Relaxed crystal structures

Na9Sn4 (P63/mmc), relaxed in r2SCAN:
{"group": "P6_3/mmc", "cell": {"a": 5.392, "c": 28.822}, "sites": [["Na", "2c", "1/3", "2/3", 0.25], ["Na", "4e", 0, 0, 0.1797], ["Na", "4f", "1/3", "2/3", 0.018], ["Na", "4f", "1/3", "2/3", 0.1337], ["Na", "4f", "1/3", "2/3", 0.5926], ["Sn", "4e", 0, 0, 0.0513], ["Sn", "4f", "1/3", "2/3", 0.7013]]}

Na5Sn2 (R-3m), relaxed in r2SCAN:
{"group": "R-3m", "cell": {"a": 5.413, "c": 22.233}, "sites": [["Sn", "6c", 0, 0, 0.067], ["Na", "6c", 0, 0, 0.2126], ["Na", "6c", 0, 0, 0.3548], ["Na", "3b", 0, 0, 0.5]]}

Na6SnSb (P-6m2), relaxed in r2SCAN:
{"group": "P-6m2", "cell": {"a": 5.333, "c": 9.758}, "sites": [["Sn", "1c", "1/3", "2/3", 0], ["Sb", "1f", "2/3", "1/3", 0.5], ["Na", "1a", 0, 0, 0], ["Na", "1b", 0, 0, 0.5], ["Na", "2h", "1/3", "2/3", 0.3367], ["Na", "2i", "2/3", "1/3", 0.1767]]}

Na6SnAs (P-6m2), relaxed in r2SCAN:
{"group": "P-6m2", "cell": {"a": 5.184, "c": 9.527}, "sites": [["Sn", "1c", "1/3", "2/3", 0], ["As", "1f", "2/3", "1/3", 0.5], ["Na", "1a", 0, 0, 0], ["Na", "1b", 0, 0, 0.5], ["Na", "2h", "1/3", "2/3", 0.3421], ["Na", "2i", "2/3", "1/3", 0.1868]]}

Na5SnTe (P63/mmc), relaxed in r2SCAN:
{"group": "P6_3/mmc", "cell": {"a": 5.234, "c": 18.818}, "sites": [["Te", "2a", 0, 0, 0], ["Sn", "2c", "1/3", "2/3", 0.25], ["Na", "2d", "2/3", "1/3", 0.25], ["Na", "4e", 0, 0, 0.1616], ["Na", "4f", "1/3", "2/3", 0.061]]}

Na5SnTe (P4/mmm), relaxed in r2SCAN:
{"group": "P4/mmm", "cell": {"a": 4.976, "c": 8.405}, "sites": [["Sn", "1a", 0, 0, 0], ["Na", "1c", 0.5, 0.5, 0], ["Te", "1d", 0.5, 0.5, 0.5], ["Na", "4i", 0, 0.5, 0.2782]]}

Na13Sn3Se2 (I4/mmm), relaxed in r2SCAN:
{"group": "I4/mmm", "cell": {"a": 4.756, "c": 44.022}, "sites": [["Sn", "2a", 0, 0, 0], ["Sn", "4e", 0, 0, 0.1166], ["Se", "4e", 0, 0, 0.2888], ["Na", "2b", 0, 0, 0.5], ["Na", "4e", 0, 0, 0.3828], ["Na", "8g", 0, 0.5, 0.0592], ["Na", "8g", 0, 0.5, 0.1725], ["Na", "4d", 0, 0.5, 0.25]]}

Na3Sn (Pm-3m), relaxed in r2SCAN:
{"group": "Pm-3m", "cell": {"a": 4.858}, "sites": [["Sn", "1a", 0, 0, 0], ["Na", "3c", 0, 0.5, 0.5]]}

Na6SnAs (P321), relaxed in r2SCAN:
{"group": "P321", "cell": {"a": 8.995, "c": 9.48}, "sites": [["Na", "1a", 0, 0, 0], ["Na", "1b", 0, 0, 0.5], ["Na", "2d", "1/3", "2/3", 0.0586], ["Na", "2d", "1/3", "2/3", 0.5533], ["Na", "6g", 0.0508, 0.3668, 0.344], ["Na", "6g", 0.039, 0.6861, 0.8142], ["Sn", "3e", 0.3407, 0, 0], ["As", "3f", 0.6601, 0, 0.5]]}

Na13Sn3Te2 (I4/mmm), relaxed in r2SCAN:
{"group": "I4/mmm", "cell": {"a": 4.967, "c": 42.614}, "sites": [["Sn", "2a", 0, 0, 0], ["Sn", "4e", 0, 0, 0.3926], ["Te", "4e", 0, 0, 0.2061], ["Na", "2b", 0, 0, 0.5], ["Na", "4e", 0, 0, 0.1068], ["Na", "8g", 0, 0.5, 0.0535], ["Na", "8g", 0, 0.5, 0.1623], ["Na", "4d", 0, 0.5, 0.25]]}

Na6SnSb (P-3m1), relaxed in r2SCAN:
{"group": "P-3m1", "cell": {"a": 5.34, "c": 19.47}, "sites": [["Sn", "2d", "1/3", "2/3", 0.1284], ["Sb", "2d", "1/3", "2/3", 0.6216], ["Na", "2c", 0, 0, 0.1255], ["Na", "2c", 0, 0, 0.3765], ["Na", "2d", "1/3", "2/3", 0.2966], ["Na", "2d", "1/3", "2/3", 0.9602], ["Na", "2d", "1/3", "2/3", 0.7839], ["Na", "2d", "1/3", "2/3", 0.4595]]}

Na7Sn2H (Cmcm), relaxed in r2SCAN:
{"group": "Cmcm", "cell": {"a": 4.685, "b": 42.941, "c": 4.98}, "sites": [["Sn", "4c", 0, 0.0856, 0.25], ["Sn", "4c", 0, 0.3053, 0.25], ["H", "4c", 0, 0.4761, 0.25], ["Na", "4c", 0, 0.4176, 0.25], ["Na", "4c", 0, 0.965, 0.25], ["Na", "4c", 0, 0.5301, 0.25], ["Na", "4c", 0, 0.8609, 0.25], ["Na", "4c", 0, 0.6394, 0.25], ["Na", "4c", 0, 0.1946, 0.25], ["Na", "4c", 0, 0.7501, 0.25]]}

Na12Sn2Te3 (P-3m1), relaxed in r2SCAN:
{"group": "P-3m1", "cell": {"a": 5.232, "c": 22.736}, "sites": [["Sn", "2d", "1/3", "2/3", 0.113], ["Te", "2d", "1/3", "2/3", 0.6823], ["Te", "1b", 0, 0, 0.5], ["Na", "2c", 0, 0, 0.1062], ["Na", "2c", 0, 0, 0.3617], ["Na", "2d", "1/3", "2/3", 0.9672], ["Na", "2d", "1/3", "2/3", 0.8166], ["Na", "2d", "1/3", "2/3", 0.2671], ["Na", "2d", "1/3", "2/3", 0.5443]]}

Na6SnSb (P-6m2), relaxed in r2SCAN:
{"group": "P-6m2", "cell": {"a": 5.358, "c": 29.01}, "sites": [["Sn", "1c", "1/3", "2/3", 0], ["Sn", "2i", "2/3", "1/3", 0.1692], ["Sb", "2h", "1/3", "2/3", 0.3367], ["Sb", "1f", "2/3", "1/3", 0.5], ["Na", "1a", 0, 0, 0], ["Na", "2g", 0, 0, 0.1678], ["Na", "2g", 0, 0, 0.3354], ["Na", "1b", 0, 0, 0.5], ["Na", "2h", "1/3", "2/3", 0.1126], ["Na", "2h", "1/3", "2/3", 0.2279], ["Na", "2h", "1/3", "2/3", 0.4454], ["Na", "2i", "2/3", "1/3", 0.0575], ["Na", "2i", "2/3", "1/3", 0.282], ["Na", "2i", "2/3", "1/3", 0.3913]]}

Na6SnSb (P-6m2), relaxed in PBEsol:
{"group": "P-6m2", "cell": {"a": 5.334, "c": 28.956}, "sites": [["Sn", "1c", "1/3", "2/3", 0], ["Sn", "2i", "2/3", "1/3", 0.1696], ["Sb", "2h", "1/3", "2/3", 0.3369], ["Sb", "1f", "2/3", "1/3", 0.5], ["Na", "1a", 0, 0, 0], ["Na", "2g", 0, 0, 0.1673], ["Na", "2g", 0, 0, 0.3352], ["Na", "1b", 0, 0, 0.5], ["Na", "2h", "1/3", "2/3", 0.1117], ["Na", "2h", "1/3", "2/3", 0.2282], ["Na", "2h", "1/3", "2/3", 0.4454], ["Na", "2i", "2/3", "1/3", 0.058], ["Na", "2i", "2/3", "1/3", 0.2819], ["Na", "2i", "2/3", "1/3", 0.3915]]}

Na2AuSn3 (P63/mmc), relaxed in PBEsol:
{"group": "P6_3/mmc", "cell": {"a": 9.632, "c": 7.526}, "sites": [["Na", "2b", 0, 0, 0.25], ["Na", "6h", 0.5334, 0.0668, 0.25], ["Au", "4f", "1/3", "2/3", 0.047], ["Sn", "12k", 0.1712, 0.3424, 0.4465]]}

Na6SnSb (P3m1), relaxed in r2SCAN:
{"group": "P3m1", "cell": {"a": 5.343, "c": 29.168}, "sites": [["Sn", "1b", "1/3", "2/3", 0], ["Sn", "1c", "2/3", "1/3", 0.1702], ["Sn", "1c", "2/3", "1/3", 0.5037], ["Sb", "1b", "1/3", "2/3", 0.3366], ["Sb", "1b", "1/3", "2/3", 0.671], ["Sb", "1c", "2/3", "1/3", 0.8333], ["Na", "1a", 0, 0, 0.0015], ["Na", "1a", 0, 0, 0.1688], ["Na", "1a", 0, 0, 0.3366], ["Na", "1a", 0, 0, 0.5038], ["Na", "1a", 0, 0, 0.6698], ["Na", "1a", 0, 0, 0.8344], ["Na", "1b", "1/3", "2/3", 0.1119], ["Na", "1b", "1/3", "2/3", 0.8877], ["Na", "1b", "1/3", "2/3", 0.2285], ["Na", "1b", "1/3", "2/3", 0.445], ["Na", "1b", "1/3", "2/3", 0.5627], ["Na", "1b", "1/3", "2/3", 0.7791], ["Na", "1c", "2/3", "1/3", 0.0582], ["Na", "1c", "2/3", "1/3", 0.2825], ["Na", "1c", "2/3", "1/3", 0.3915], ["Na", "1c", "2/3", "1/3", 0.6161], ["Na", "1c", "2/3", "1/3", 0.7249], ["Na", "1c", "2/3", "1/3", 0.9416]]}
